Relaxed structures: Pnma PrScO3(100) on P4mm BaTiO3(110)

1 cell of PrScO3(100) on 2 of BaTiO3(110), with [001] along [1-10]; the film is strained by +0.5% and +0.3% in the plane and −0.4% along its normal. The learned potential PET-MAD placed the film on the substrate, for up to three pairs of terminations. DFT then relaxed up to 6 Å on each side of the interface, with the rest of the substrate held and the rest of the film rigid, and the same atoms of each slab alone.

The strained slab of Pnma PrScO3(100) alone (42 O, 14 Pr and 14 Sc atoms), relaxed in r2SCAN+rVV10:
70
Lattice="0 5.6231 0 -8.0758 0 0 0 0 33.6" pbc="T T F"
O -6.215 3.715 7.267
O -1.918 3.715 7.267
O -0.029 0.552 7.885
Pr -4.067 2.966 7.993
Sc -6.191 5.492 8.181
Sc -1.942 5.492 8.18
Pr -0.029 2.825 8.348
O -4.066 5.274 8.256
O -5.665 1.644 9.306
O -2.468 1.645 9.307
O -6.508 4.546 9.907
O -1.626 4.549 9.906
Pr -4.064 0.158 10.687
O -0.03 2.268 10.801
Sc -6.096 2.816 11.003
Sc -2.037 2.819 11.005
O -4.068 3.405 11.109
Pr -0.027 5.581 11.341
O -5.637 1.178 12.196
O -2.492 1.185 12.201
O -6.511 3.957 12.747
O -1.633 3.98 12.743
Pr -4.07 2.777 13.602
O -0.012 0.585 13.694
Sc -6.084 0.032 13.903
Sc -2.048 0.032 13.902
O -4.079 5.108 14.113
Pr -0.023 2.911 14.201
O -5.663 1.735 15.053
O -2.463 1.711 15.057
O -6.499 4.522 15.639
O -1.619 4.544 15.641
Pr -4.061 0.104 16.497
O -0.041 2.298 16.583
Sc -6.086 2.846 16.793
Sc -2.048 2.846 16.791
O -4.05 3.397 17.001
Pr -0.033 5.588 17.092
O -2.474 1.144 17.948
O -5.667 1.169 17.953
O -6.511 3.957 18.529
O -1.633 3.98 18.526
Pr -4.07 2.777 19.384
O -0.012 0.585 19.477
Sc -6.084 0.032 19.685
Sc -2.048 0.032 19.685
O -4.079 5.108 19.895
Pr -0.023 2.911 19.983
O -5.663 1.735 20.836
O -2.463 1.711 20.839
O -6.499 4.522 21.421
O -1.619 4.544 21.423
Pr -4.058 0.091 22.282
O -0.022 2.317 22.462
Sc -6.063 2.874 22.602
Sc -2.055 2.875 22.601
O -4.057 3.398 22.806
Pr -0.021 5.551 22.891
O -5.677 1.136 23.702
O -2.439 1.137 23.7
O -6.481 4.03 24.316
O -1.635 4.029 24.312
Pr -4.061 2.868 25.321
Sc -5.982 0.195 25.421
Sc -2.135 0.195 25.419
O -0.021 0.421 25.362
Pr -0.021 2.743 25.665
O -4.06 5.162 25.729
O -5.963 1.976 26.366
O -2.153 1.977 26.36
